Relaxed structures: P-3m1 SrZn2As2(0001) on F-43m CdS(111)A

4 cells of SrZn2As2(0001) on 4 of CdS(111)A, with [1-210] along [10-1]; the film is strained by −1.4% and −1.4% in the plane and +0.9% along its normal. The learned potential PET-MAD placed the film on the substrate, for up to three pairs of terminations. DFT then relaxed up to 6 Å on each side of the interface, with the rest of the substrate held and the rest of the film rigid, and the same atoms of each slab alone.

The interface (32 As, 28 Cd, 28 S, 16 Sr and 32 Zn atoms), relaxed in r2SCAN+rVV10:
136
Lattice="8.2902 0 0 -4.1451 7.1795 0 0 0 64" pbc="T T F"
Cd 2.061 1.176 6.536
S 2.071 5.981 7.352
S 0.082 2.338 7.522
S 4.052 2.338 7.502
S -2.072 6.07 7.53
Cd 6.21 3.574 8.153
Cd 2.069 3.78 8.458
Cd 0.167 7.077 8.464
Cd 3.975 7.074 8.469
S 6.218 3.588 10.765
S 2.072 3.595 10.966
S 0.005 7.177 10.971
S 4.141 7.179 10.974
Cd 2.072 1.197 11.749
Cd 6.218 1.197 11.749
Cd 0 4.786 11.749
Cd 4.145 4.786 11.749
S 2.072 1.197 14.288
S 6.218 1.197 14.288
S 0 4.786 14.288
S 4.145 4.786 14.288
Cd 0 2.393 15.134
Cd 4.145 2.393 15.134
Cd -2.073 5.983 15.134
Cd 2.072 5.983 15.134
S 0 2.393 17.672
S 4.145 2.393 17.672
S -2.073 5.983 17.672
S 2.072 5.983 17.672
Cd 0 0 18.518
Cd 4.145 0 18.518
Cd -2.073 3.59 18.518
Cd 2.072 3.59 18.518
S 0 0 21.057
S 4.145 0 21.057
S -2.073 3.59 21.057
S 2.072 3.59 21.057
Cd 2.072 1.197 21.903
Cd 6.218 1.197 21.903
Cd 0 4.786 21.903
Cd 4.145 4.786 21.903
S 2.069 1.186 24.427
S 6.233 1.184 24.426
S 4.148 4.788 24.427
S 0.001 4.782 24.466
Cd 4.153 2.384 25.184
Cd 0.006 2.373 25.297
Cd -2.084 5.985 25.301
Cd 2.09 5.981 25.297
S 4.17 2.369 27.737
S 0.024 2.159 27.829
S -2.242 6.069 27.836
S 2.278 6.064 27.83
Cd -1.947 3.626 28.271
Cd 1.999 3.623 28.267
Cd 0.021 7.037 28.271
Zn 0.016 2.269 30.372
Zn -2.154 6.021 30.373
Zn 2.18 6.019 30.372
Zn 4.162 2.374 30.509
As -2.038 3.579 31.043
As 2.075 3.58 31.038
As 0.019 7.142 31.044
As -4.13 7.162 31.168
Sr 2.079 1.177 33.079
Sr 6.237 1.176 33.082
Sr 0.013 4.77 33.063
Sr 4.158 4.778 33.079
As 0.009 2.383 35.066
As 4.153 2.38 35.063
As -2.061 5.968 35.065
As 2.078 5.967 35.066
Zn -2.062 3.575 35.79
Zn 2.083 3.575 35.79
Zn -4.135 7.164 35.79
Zn 0.01 7.164 35.79
Zn 0.01 2.378 37.658
Zn 4.155 2.378 37.658
Zn -2.062 5.968 37.658
Zn 2.083 5.968 37.658
As -2.062 3.575 38.393
As 2.083 3.575 38.393
As -4.135 7.165 38.393
As 0.01 7.165 38.393
Sr 2.083 1.181 40.38
Sr 6.228 1.181 40.38
Sr 0.011 4.771 40.38
Sr 4.156 4.771 40.38
As 0.011 2.378 42.368
As 4.156 2.378 42.368
As -2.062 5.968 42.368
As 2.083 5.968 42.368
Zn -2.062 3.575 43.103
Zn 2.083 3.575 43.103
Zn -4.135 7.164 43.103
Zn 0.01 7.164 43.103
Zn 0.01 2.378 44.971
Zn 4.155 2.378 44.971
Zn -2.062 5.968 44.971
Zn 2.083 5.968 44.971
As -2.062 3.575 45.706
As 2.083 3.575 45.706
As -4.135 7.165 45.706
As 0.01 7.165 45.706
Sr 2.083 1.181 47.693
Sr 6.228 1.181 47.693
Sr 0.011 4.771 47.693
Sr 4.156 4.771 47.693
As 0.011 2.378 49.681
As 4.156 2.378 49.681
As -2.062 5.968 49.681
As 2.083 5.968 49.681
Zn -2.062 3.575 50.416
Zn 2.083 3.575 50.416
Zn -4.135 7.164 50.416
Zn 0.01 7.164 50.416
Zn 0.01 2.378 52.283
Zn 4.155 2.378 52.283
Zn -2.062 5.968 52.283
Zn 2.083 5.968 52.283
As -2.062 3.575 53.018
As 2.083 3.575 53.018
As -4.135 7.165 53.018
As 0.01 7.165 53.018
Sr 2.08 1.183 55.005
Sr 6.225 1.183 55.005
Sr 0.008 4.773 55.005
Sr 4.153 4.773 55.005
As 0.01 2.375 57.128
As 4.155 2.375 57.128
As -2.063 5.965 57.128
As 2.083 5.965 57.128
Zn -2.063 3.574 57.493
Zn 2.082 3.574 57.493
Zn -4.135 7.164 57.493
Zn 0.01 7.164 57.493

The strained slab of P-3m1 SrZn2As2(0001) alone (32 As, 16 Sr and 32 Zn atoms), relaxed in r2SCAN+rVV10:
80
Lattice="8.2902 0 0 -4.1451 7.1795 0 0 0 40.32" pbc="T T F"
Zn 0.019 2.374 6.706
Zn 4.166 2.373 6.703
Zn -2.053 5.962 6.703
Zn 2.093 5.963 6.705
As -2.055 3.569 7.075
As 2.091 3.568 7.073
As -4.126 7.159 7.073
As 0.017 7.158 7.072
Sr 2.089 1.176 9.199
Sr 6.234 1.177 9.198
Sr 0.018 4.767 9.2
Sr 4.163 4.766 9.198
As 0.02 2.372 11.185
As 4.166 2.372 11.185
As -2.053 5.962 11.185
As 2.093 5.962 11.185
Zn -2.051 3.568 11.914
Zn 2.094 3.568 11.914
Zn -4.124 7.158 11.914
Zn 0.021 7.158 11.914
Zn 0.021 2.371 13.782
Zn 4.166 2.371 13.782
Zn -2.052 5.961 13.782
Zn 2.094 5.961 13.782
As -2.051 3.568 14.517
As 2.094 3.568 14.517
As -4.124 7.158 14.517
As 0.021 7.158 14.517
Sr 2.094 1.175 16.505
Sr 6.239 1.175 16.505
Sr 0.021 4.765 16.505
Sr 4.166 4.765 16.505
As 0.021 2.371 18.492
As 4.166 2.371 18.492
As -2.051 5.961 18.492
As 2.094 5.961 18.492
Zn -2.051 3.568 19.227
Zn 2.094 3.568 19.227
Zn -4.124 7.158 19.227
Zn 0.021 7.158 19.227
Zn 0.021 2.371 21.095
Zn 4.166 2.371 21.095
Zn -2.052 5.961 21.095
Zn 2.094 5.961 21.095
As -2.051 3.568 21.83
As 2.094 3.568 21.83
As -4.124 7.158 21.83
As 0.021 7.158 21.83
Sr 2.094 1.175 23.817
Sr 6.239 1.175 23.817
Sr 0.021 4.765 23.817
Sr 4.166 4.765 23.817
As 0.021 2.371 25.805
As 4.166 2.371 25.805
As -2.051 5.961 25.805
As 2.094 5.961 25.805
Zn -2.051 3.568 26.54
Zn 2.094 3.568 26.54
Zn -4.124 7.158 26.54
Zn 0.021 7.158 26.54
Zn 0.021 2.371 28.408
Zn 4.166 2.371 28.408
Zn -2.052 5.961 28.408
Zn 2.094 5.961 28.408
As -2.051 3.568 29.143
As 2.094 3.568 29.143
As -4.124 7.158 29.143
As 0.021 7.158 29.143
Sr 2.091 1.177 31.129
Sr 6.236 1.177 31.129
Sr 0.018 4.767 31.129
Sr 4.163 4.767 31.129
As 0.021 2.369 33.252
As 4.166 2.369 33.252
As -2.052 5.958 33.252
As 2.093 5.958 33.252
Zn -2.052 3.568 33.617
Zn 2.093 3.568 33.617
Zn -4.125 7.158 33.617
Zn 0.02 7.158 33.617

The interface (32 As, 28 Cd, 28 S, 16 Sr and 32 Zn atoms), relaxed in r2SCAN+rVV10:
136
Lattice="8.2902 0 0 -4.1451 7.1795 0 0 0 64.8" pbc="T T F"
S 4.142 2.344 6.829
S -2.031 6.013 6.832
S 2.023 6.007 6.829
Cd 4.143 0.003 7.782
Cd 2.458 3.814 7.824
Cd 5.827 3.816 7.818
Cd 4.139 6.735 7.82
S -0.002 0.014 10.311
S 4.142 0 10.347
S -2.066 3.585 10.311
S 2.059 3.585 10.314
Cd 2.086 1.189 11.153
Cd 6.199 1.188 11.152
Cd -0.005 4.804 11.153
Cd 4.142 4.788 11.172
S 2.072 1.197 13.695
S 6.218 1.197 13.695
S 0 4.786 13.695
S 4.145 4.786 13.695
Cd 0 2.393 14.541
Cd 4.145 2.393 14.541
Cd -2.073 5.983 14.541
Cd 2.072 5.983 14.541
S 0 2.393 17.079
S 4.145 2.393 17.079
S -2.073 5.983 17.079
S 2.072 5.983 17.079
Cd 0 0 17.925
Cd 4.145 0 17.925
Cd -2.073 3.59 17.925
Cd 2.072 3.59 17.925
S 0 0 20.464
S 4.145 0 20.464
S -2.073 3.59 20.464
S 2.072 3.59 20.464
Cd 2.072 1.197 21.31
Cd 6.218 1.197 21.31
Cd 0 4.786 21.31
Cd 4.145 4.786 21.31
S 2.072 1.197 23.848
S 6.218 1.197 23.848
S 0 4.786 23.848
S 4.145 4.786 23.848
Cd 4.156 2.391 24.536
Cd -0.025 2.392 24.663
Cd -2.078 5.961 24.735
Cd 2.081 6 24.8
S 4.449 2.574 26.99
S -0.016 2.382 27.165
S -2.067 5.959 27.289
S 2.077 6.102 27.427
Cd 2.201 3.611 27.722
Cd 4.04 0.253 27.946
Cd 0.137 0.085 28.349
Cd -1.914 3.617 28.285
S 2.401 1.782 29.416
Zn 0.481 2.294 30.87
Zn 4.117 2.301 30.928
As -1.857 3.383 31.011
Zn -1.857 5.824 30.987
Zn 2.2 5.832 31.179
As -3.989 7.019 31.235
As 0.17 7.041 31.552
As 2.256 3.6 31.988
Sr 6.401 1.13 33.447
Sr 2.258 1.094 33.584
Sr 0.136 4.716 33.644
Sr 4.383 4.722 33.592
As 0.168 2.311 35.541
As 4.337 2.321 35.532
As 2.259 5.928 35.549
As -1.898 5.922 35.574
Zn -1.89 3.522 36.278
Zn 2.255 3.522 36.278
Zn -3.962 7.112 36.278
Zn 0.183 7.112 36.278
Zn 0.183 2.326 38.145
Zn 4.328 2.326 38.145
Zn -1.89 5.915 38.145
Zn 2.255 5.915 38.145
As -1.89 3.522 38.88
As 2.255 3.522 38.88
As -3.962 7.112 38.88
As 0.183 7.112 38.88
Sr 2.255 1.129 40.868
Sr 6.401 1.129 40.868
Sr 0.183 4.719 40.868
Sr 4.328 4.719 40.868
As 0.183 2.326 42.855
As 4.328 2.326 42.855
As -1.89 5.915 42.855
As 2.255 5.915 42.855
Zn -1.89 3.522 43.59
Zn 2.255 3.522 43.59
Zn -3.962 7.112 43.59
Zn 0.183 7.112 43.59
Zn 0.183 2.326 45.458
Zn 4.328 2.326 45.458
Zn -1.89 5.915 45.458
Zn 2.255 5.915 45.458
As -1.89 3.522 46.193
As 2.255 3.522 46.193
As -3.962 7.112 46.193
As 0.183 7.112 46.193
Sr 2.255 1.129 48.181
Sr 6.401 1.129 48.181
Sr 0.183 4.719 48.181
Sr 4.328 4.719 48.181
As 0.183 2.326 50.168
As 4.328 2.326 50.168
As -1.89 5.915 50.168
As 2.255 5.915 50.168
Zn -1.89 3.522 50.903
Zn 2.255 3.522 50.903
Zn -3.962 7.112 50.903
Zn 0.183 7.112 50.903
Zn 0.183 2.326 52.771
Zn 4.328 2.326 52.771
Zn -1.89 5.915 52.771
Zn 2.255 5.915 52.771
As -1.89 3.522 53.506
As 2.255 3.522 53.506
As -3.962 7.112 53.506
As 0.183 7.112 53.506
Sr 2.252 1.131 55.492
Sr 6.398 1.131 55.492
Sr 0.18 4.721 55.492
Sr 4.325 4.721 55.492
As 0.182 2.323 57.615
As 4.327 2.323 57.615
As -1.89 5.913 57.615
As 2.255 5.913 57.615
Zn -1.891 3.522 57.98
Zn 2.255 3.522 57.98
Zn -3.963 7.112 57.98
Zn 0.182 7.112 57.98
